Relaxed surfaces of Ta3Te5Bi2 (I-43m)

Miller indices refer to the conventional cell with roughly a = 9.9 Å. A slab's termination, or an adsorbate's site, needn't be the most stable one. Unless it was free, the lattice is the bulk crystal's, which may come from another functional.

A (110) slab (8 Bi, 12 Ta and 20 Te atoms), relaxed in r2SCAN+rVV10 with the first 16 atoms held:
40
Lattice="8.6072 0 0 -2.8691 8.115 0 0 0 28.9556" pbc="T T F"
Bi 2.932 0 12.721
Te 5.878 0 12.721
Bi -0.977 2.765 12.721
Ta 1.985 2.807 12.721
Ta 3.753 5.308 12.721
Te -1.959 5.542 12.721
Te 4.304 3.043 14.478
Te 1.435 5.072 14.478
Te 0.91 1.287 14.949
Bi 4.761 6.733 15.115
Ta 6.622 1.404 15.152
Ta -0.884 6.711 15.152
Te 4.304 0 16.235
Te -1.435 4.057 16.235
Ta 4.854 2.654 17.317
Ta 0.884 5.461 17.317
Te 6.79 1.301 7.325
Bi 1.852 2.719 7.74
Te 3.717 5.321 7.689
Ta 4.766 2.703 8.358
Ta 1.009 5.348 8.528
Te -1.456 4.272 9.078
Te 1.216 8.056 9.061
Bi 4.723 6.786 10.176
Te 0.875 1.331 10.282
Ta 6.532 1.478 10.255
Ta -0.895 6.737 10.358
Te 4.273 3.048 11.032
Te 1.421 5.07 11.119
Bi 1.91 2.701 17.304
Te 3.757 5.314 17.503
Te 7.108 1.043 17.981
Te -1.386 7.05 17.983
Ta 0.841 1.19 19.524
Ta 4.912 6.946 19.553
Te 3.674 1.457 19.847
Te 0.15 3.949 19.845
Bi 5.713 4.109 19.893
Bi 1.971 6.756 19.892
Te 0.016 0.027 21.804

A (100) slab (12 Bi, 18 Ta and 30 Te atoms), relaxed in r2SCAN+rVV10:
60
Lattice="9.9388 0 0 0 9.9388 0 0 0 29.8082" pbc="T T F"
Te 4.969 0 7.556
Bi 8.187 1.587 8.045
Bi 1.751 8.352 8.045
Te 1.559 1.525 8.262
Te 8.38 8.414 8.262
Ta 4.969 4.969 9.076
Te 7.737 4.947 9.322
Te 2.201 4.992 9.322
Te 4.983 2.433 9.889
Ta 9.936 3.377 9.933
Ta 0.003 6.562 9.933
Te 4.955 7.505 9.889
Ta 3.437 0.016 9.989
Ta 6.502 9.923 9.989
Te 8.365 1.558 11.485
Te 1.574 8.38 11.485
Bi 1.694 1.701 11.601
Ta 4.969 4.969 11.608
Bi 8.245 8.237 11.601
Te 0 4.969 12.335
Te 4.969 0 12.437
Bi 6.723 3.262 13.199
Bi 3.216 6.676 13.199
Te 3.346 3.387 13.345
Te 6.593 6.552 13.345
Ta 0 0 13.371
Te 2.482 0 14.904
Te 7.457 0 14.904
Ta 4.969 1.538 14.904
Te 0 2.487 14.904
Ta 1.495 4.969 14.904
Ta 8.443 4.969 14.904
Te 0 7.451 14.904
Ta 4.969 8.4 14.904
Ta 0 0 16.437
Te 6.593 3.387 16.463
Te 3.346 6.552 16.463
Bi 3.216 3.262 16.609
Bi 6.723 6.676 16.609
Te 4.969 0 17.371
Te 0 4.969 17.473
Bi 8.245 1.701 18.207
Ta 4.969 4.969 18.2
Bi 1.694 8.237 18.207
Te 1.574 1.558 18.324
Te 8.365 8.38 18.324
Ta 6.502 0.016 19.819
Ta 3.437 9.923 19.819
Te 4.955 2.433 19.919
Ta 0.003 3.377 19.875
Ta 9.936 6.562 19.875
Te 4.983 7.505 19.919
Te 2.201 4.947 20.486
Te 7.737 4.992 20.486
Ta 4.969 4.969 20.733
Te 8.38 1.525 21.547
Te 1.559 8.414 21.547
Bi 1.751 1.587 21.763
Bi 8.187 8.352 21.763
Te 4.969 0 22.252

A (110) slab (8 Bi, 12 Ta and 20 Te atoms), relaxed in r2SCAN+rVV10 with the first 16 atoms held:
40
Lattice="8.6072 0 0 -2.8691 8.115 0 0 0 28.4839" pbc="T T F"
Ta 0.884 1.25 12.249
Te 3.779 1.484 12.249
Te 0.14 4.057 12.249
Bi 5.802 4.057 12.249
Bi 1.892 6.822 12.249
Ta 4.854 6.865 12.249
Te 7.173 1.014 14.006
Te -1.435 7.101 14.006
Te 3.779 5.344 14.478
Bi 1.892 2.675 14.643
Ta 4.854 2.654 14.68
Ta 0.884 5.461 14.68
Te 4.304 0 15.763
Te -1.435 4.057 15.763
Ta 6.622 1.404 16.846
Ta -0.884 6.711 16.846
Te 0.862 1.218 7.223
Bi 4.784 6.765 7.328
Ta 6.716 1.284 8.038
Ta -1.028 6.76 8.038
Te 7.122 4.034 8.475
Te 1.43 8.06 8.475
Bi 1.909 2.7 9.662
Te 3.767 5.328 9.81
Ta 4.938 2.615 9.854
Ta 0.82 5.527 9.854
Te 7.178 0.992 10.62
Te -1.457 7.098 10.62
Bi 4.778 6.757 16.839
Te 0.899 1.271 17.056
Te 4.317 3.005 17.479
Te 1.394 5.072 17.479
Ta 2.007 2.839 19.142
Ta 3.734 5.28 19.084
Te 6.561 5.561 19.338
Te 3.056 8.039 19.338
Bi 7.638 2.686 19.463
Bi -0.014 8.096 19.463
Te 4.056 3.283 21.059
Te 1.743 4.918 21.059

A (211) slab (12 Bi, 18 Ta and 30 Te atoms), relaxed in r2SCAN+rVV10 with the first 24 atoms held:
60
Lattice="8.6072 0 0 0 14.0556 0 0 0 27.0725" pbc="T T F"
Te 4.304 3.514 11.507
Bi 2.932 7.028 11.507
Te 5.878 7.028 11.507
Te 4.304 10.542 11.507
Te 7.173 1.757 12.522
Te 7.173 12.299 12.522
Ta 0.884 0 12.758
Te 0.91 4.799 12.794
Te 0.91 9.256 12.794
Ta 6.622 4.597 12.911
Ta 6.622 9.459 12.911
Te 3.779 0 12.992
Bi 1.892 2.394 14.183
Ta 4.854 2.431 14.161
Ta 4.854 11.624 14.161
Bi 1.892 11.661 14.183
Ta 1.985 7.028 14.315
Bi 7.63 7.028 14.272
Te 4.304 5.271 14.551
Te 4.304 8.785 14.551
Te 0.14 0 15.565
Bi 5.802 0 15.565
Te 7.173 3.514 15.565
Te 7.173 10.542 15.565
Te 3.331 0 7.391
Te 4.148 5.037 8.306
Te 4.148 9.019 8.306
Te 6.657 2.043 8.594
Te 6.657 12.013 8.594
Te 0.729 7.028 8.903
Ta 6.435 7.028 8.896
Ta 3.828 2.316 9.011
Ta 3.828 11.74 9.011
Bi 7.613 4.517 9.908
Bi 7.613 9.538 9.908
Ta 2.015 4.564 10.111
Ta 2.015 9.492 10.111
Bi 4.823 0 10.338
Ta 7.705 0 10.317
Te 1.433 1.767 10.382
Te 1.433 12.288 10.382
Te 1.447 5.314 16.586
Te 1.447 8.741 16.586
Ta 3.777 7.028 16.77
Te 3.781 2.343 16.994
Ta 0.855 2.455 16.99
Te 6.608 7.028 16.957
Ta 0.855 11.6 16.99
Te 3.781 11.713 16.994
Ta 7.659 4.653 18.12
Ta 7.659 9.403 18.12
Ta 4.995 0 18.223
Bi 2.031 0 18.473
Te 7.074 1.836 18.587
Bi 4.665 4.943 18.6
Bi 4.665 9.113 18.6
Te 7.074 12.219 18.587
Te 1.227 3.635 19.542
Te 1.227 10.421 19.542
Bi 7.77 7.028 19.822

A (321) slab (16 Bi, 24 Ta and 40 Te atoms), relaxed in r2SCAN+rVV10 with the first 32 atoms held:
80
Lattice="8.6072 0 0 -2.8691 21.4702 0 0 0 27.1606" pbc="T T F"
Te 1.435 1.917 11.742
Te 7.173 7.285 11.742
Ta -0.884 10.147 11.896
Bi 4.761 10.179 11.924
Te 3.779 17.505 11.92
Ta 0.884 17.284 11.997
Te 6.648 0.412 12.762
Ta -0.884 14.921 12.815
Bi 4.761 14.881 12.829
Ta 3.753 0.589 12.916
Te 4.304 3.451 13.07
Te 1.435 8.818 13.07
Ta 6.622 5.131 13.634
Te 4.304 6.901 13.734
Bi 0.063 12.269 13.734
Te 3.009 12.269 13.734
Te -1.435 17.636 13.734
Bi 1.892 19.414 13.793
Ta 4.854 19.406 13.835
Te 0.91 5.087 13.863
Te 1.435 15.719 14.398
Te -1.435 21.087 14.398
Ta 1.985 2.479 14.553
Bi 7.63 2.511 14.58
Te 6.648 9.837 14.576
Ta 3.753 9.616 14.653
Te 6.648 14.214 15.419
Bi 7.63 7.213 15.485
Ta 1.985 7.253 15.471
Ta 3.753 14.391 15.572
Te 4.304 1.15 15.726
Te 4.304 17.253 15.726
Te 0.878 15.604 7.234
Te -1.558 18.662 7.666
Te 7.34 2.973 7.772
Ta -1.853 15.935 8.025
Te 3.961 11.713 8.244
Bi -1.004 13.197 8.158
Bi 5.982 5.699 8.27
Te 1.416 0.879 8.389
Te 0.363 6.305 8.402
Te 3.536 20.448 8.468
Ta 0.676 20.456 8.542
Ta 1.917 13.357 8.733
Te 4.296 15.1 8.915
Te 3.67 3.8 9.124
Bi 1.855 17.803 9.074
Ta 4.867 17.836 9.289
Ta 0.879 3.53 9.477
Te 3.775 8.047 9.943
Bi 4.731 1.199 10.071
Ta 7.718 1.227 10.138
Te 1.225 10.972 10.27
Ta 0.95 8.175 10.44
Te -1.448 16.537 10.567
Ta 3.667 12.842 10.946
Te 6.622 12.723 10.996
Bi 5.731 19.998 11.041
Ta 4.9 5.588 11.128
Te 1.403 14.589 11.141
Te 0.108 19.924 11.142
Te 7.196 3.846 11.163
Bi 1.986 5.597 11.214
Ta -1.898 18.944 16.229
Ta -0.74 11.762 16.341
Te 1.373 9.929 16.392
Te 4.362 20.584 16.483
Te 5.917 4.495 16.582
Bi 2.826 4.616 16.58
Te 0.979 18.819 16.578
Bi 4.926 11.731 16.692
Ta 1.921 16.212 16.934
Te 4.229 8.049 16.953
Ta 6.587 1.797 17.151
Te 1.513 13.522 17.18
Te 0.848 2.077 17.351
Bi -0.936 16.462 17.453
Ta 1.983 21.12 17.846
Bi -0.918 20.859 18.305
Te 5.777 1.331 19.702
